Relaxed structures: Pnnm CaCl2(010) on Imma SiB3(010)

2 cells of CaCl2(010) on 1 of SiB3(010), with [100] along [001]; the film is strained by +0.8% and −0.1% in the plane and −0.5% along its normal. The learned potential PET-MAD placed the film on the substrate, for up to three pairs of terminations. DFT then relaxed up to 6 Å on each side of the interface, with the rest of the substrate held and the rest of the film rigid, and the same atoms of each slab alone.

The interface (96 B, 12 Ca, 24 Cl and 32 Si atoms), relaxed in r2SCAN+rVV10:
164
Lattice="6.1996 0 0 0 8.3524 0 0 0 60.48" pbc="T T F"
Si 6.019 2.188 7.936
Si 3.727 2.213 8.341
Si 6.197 0.407 9.332
Si 3.08 4.143 9.29
B 3.143 0.926 9.825
B 6.157 3.218 9.82
B 6.153 4.951 9.989
B 3.129 7.538 9.956
B 1.695 0.028 10.295
B 1.396 4.169 10.3
B 4.74 4.168 10.403
B 4.545 8.35 10.4
B 2.136 1.465 11.244
B 0.97 2.712 11.242
B 0.944 5.649 11.213
B 2.117 6.888 11.202
B 4.071 1.456 11.306
B 5.23 2.706 11.321
B 5.238 5.648 11.277
B 4.059 6.876 11.269
B 1.428 4.192 12.119
B 1.664 8.346 12.113
B 4.812 4.184 12.208
B 4.476 8.328 12.202
B 3.067 0.897 12.666
B 0.03 3.274 12.667
B 0.025 5.107 12.668
B 3.06 7.417 12.656
Si 3.115 4.177 13.199
Si 6.176 8.349 13.195
Si 2.706 1.936 14.381
Si 0.394 2.24 14.381
Si 0.394 6.112 14.381
Si 2.706 6.417 14.381
Si 6.184 0 15.578
Si 3.116 4.176 15.578
B 3.084 0.926 16.103
B 0.016 3.25 16.103
B 0.016 5.103 16.103
B 3.084 7.426 16.103
B 1.681 0 16.648
B 4.488 0 16.583
B 1.419 4.176 16.648
B 4.812 4.176 16.583
B 2.137 1.463 17.537
B 4.062 1.463 17.497
B 0.963 2.713 17.537
B 5.237 2.713 17.497
B 0.963 5.639 17.537
B 5.237 5.639 17.497
B 2.137 6.89 17.537
B 4.062 6.89 17.497
B 4.519 0 18.386
B 4.781 4.176 18.386
B 1.712 0 18.451
B 1.388 4.176 18.451
B 3.116 0.926 18.931
B 6.184 3.25 18.931
B 6.184 5.103 18.931
B 3.116 7.426 18.931
Si 0.016 0 19.456
Si 3.084 4.176 19.456
Si 3.494 1.936 20.653
Si 5.806 2.24 20.653
Si 5.806 6.112 20.653
Si 3.494 6.417 20.653
Si 0.016 0 21.849
Si 3.084 4.176 21.849
B 3.116 0.926 22.374
B 6.184 3.25 22.374
B 6.184 5.103 22.374
B 3.116 7.426 22.374
B 1.712 0 22.854
B 4.519 0 22.919
B 1.388 4.176 22.854
B 4.781 4.176 22.919
B 2.137 1.463 23.768
B 4.062 1.463 23.808
B 0.963 2.713 23.768
B 5.237 2.713 23.808
B 0.963 5.639 23.768
B 5.237 5.639 23.808
B 2.137 6.89 23.768
B 4.062 6.89 23.808
B 1.681 0 24.657
B 4.488 0 24.722
B 1.419 4.176 24.657
B 4.812 4.176 24.722
B 3.084 0.926 25.202
B 0.016 3.25 25.202
B 0.016 5.103 25.202
B 3.084 7.426 25.202
Si 6.184 0 25.728
Si 3.116 4.176 25.728
Si 2.706 1.936 26.924
Si 0.394 2.24 26.924
Si 0.394 6.112 26.924
Si 2.706 6.417 26.924
Si 3.12 4.181 28.12
Si 6.188 8.346 28.123
B 3.082 0.918 28.627
B 0.017 3.256 28.635
B 0.025 5.105 28.666
B 3.09 7.413 28.655
B 4.489 0.007 29.119
B 4.816 4.183 29.124
B 1.422 4.173 29.192
B 1.689 8.343 29.189
B 4.054 1.472 30.002
B 5.232 2.706 30.021
B 2.142 1.46 30.053
B 0.958 2.696 30.066
B 0.972 5.63 30.112
B 5.244 5.636 30.066
B 2.145 6.897 30.105
B 4.079 6.909 30.057
B 4.564 0.049 30.915
B 4.774 4.151 30.929
B 1.682 0.015 30.999
B 1.387 4.145 31.003
B 3.129 0.904 31.398
B 6.174 3.252 31.405
B 6.178 5.086 31.52
B 3.142 7.475 31.492
Si 3.092 4.232 31.988
Si 6.195 0.221 32.057
Cl 3.156 2.063 33.004
Si 3.733 6.281 33.017
Si 6.044 6.35 33.168
Ca 0.817 0.513 34.92
Cl 2.913 6.997 34.96
Ca 0.854 5.043 35.527
Cl 5.763 2.732 36.091
Cl 6.044 7.15 36.804
Cl 2.641 0.908 37.277
Cl 2.669 4.827 37.503
Ca 4.132 2.808 38.489
Ca 3.937 7.082 38.461
Cl 5.452 0.757 39.562
Cl 5.452 4.933 39.562
Cl 2.352 2.843 40.636
Cl 2.352 7.019 40.636
Ca 0.937 0.756 41.708
Ca 0.937 4.933 41.708
Cl 5.716 2.845 42.775
Cl 5.716 7.021 42.775
Cl 2.616 0.759 43.862
Cl 2.616 4.935 43.862
Ca 4.037 2.847 44.929
Ca 4.037 7.023 44.929
Cl 5.452 0.757 46.002
Cl 5.452 4.933 46.002
Cl 2.352 2.843 47.076
Cl 2.352 7.019 47.076
Ca 0.938 0.756 48.14
Ca 0.938 4.932 48.14
Cl 5.651 2.844 49.13
Cl 5.651 7.02 49.13
Cl 2.491 0.75 50.368
Cl 2.491 4.927 50.368
Ca 4.085 2.838 51.325
Ca 4.085 7.014 51.325
Cl 5.123 0.749 52.603
Cl 5.123 4.926 52.603

The strained slab of Pnnm CaCl2(010) alone (12 Ca and 24 Cl atoms), relaxed in r2SCAN+rVV10:
36
Lattice="6.1996 0 0 0 8.3524 0 0 0 32" pbc="T T F"
Cl 2 2.808 6.726
Cl 1.998 6.991 6.726
Ca 0.94 0.725 7.993
Ca 0.95 4.9 7.985
Cl 5.54 2.815 8.929
Cl 5.543 6.987 8.93
Cl 2.506 0.732 10.187
Cl 2.502 4.906 10.188
Ca 3.999 2.82 11.169
Ca 3.996 6.995 11.166
Cl 5.411 0.731 12.233
Cl 5.411 4.907 12.233
Cl 2.311 2.817 13.307
Cl 2.311 6.993 13.307
Ca 0.896 0.73 14.379
Ca 0.896 4.907 14.379
Cl 5.675 2.819 15.447
Cl 5.675 6.995 15.447
Cl 2.575 0.733 16.534
Cl 2.575 4.909 16.534
Ca 3.996 2.821 17.601
Ca 3.996 6.997 17.601
Cl 5.411 0.731 18.673
Cl 5.411 4.907 18.673
Cl 2.311 2.817 19.747
Cl 2.311 6.993 19.747
Ca 0.897 0.73 20.811
Ca 0.897 4.906 20.811
Cl 5.61 2.818 21.802
Cl 5.61 6.994 21.802
Cl 2.45 0.724 23.04
Cl 2.45 4.901 23.04
Ca 4.044 2.812 23.997
Ca 4.044 6.988 23.997
Cl 5.082 0.723 25.274
Cl 5.082 4.899 25.274
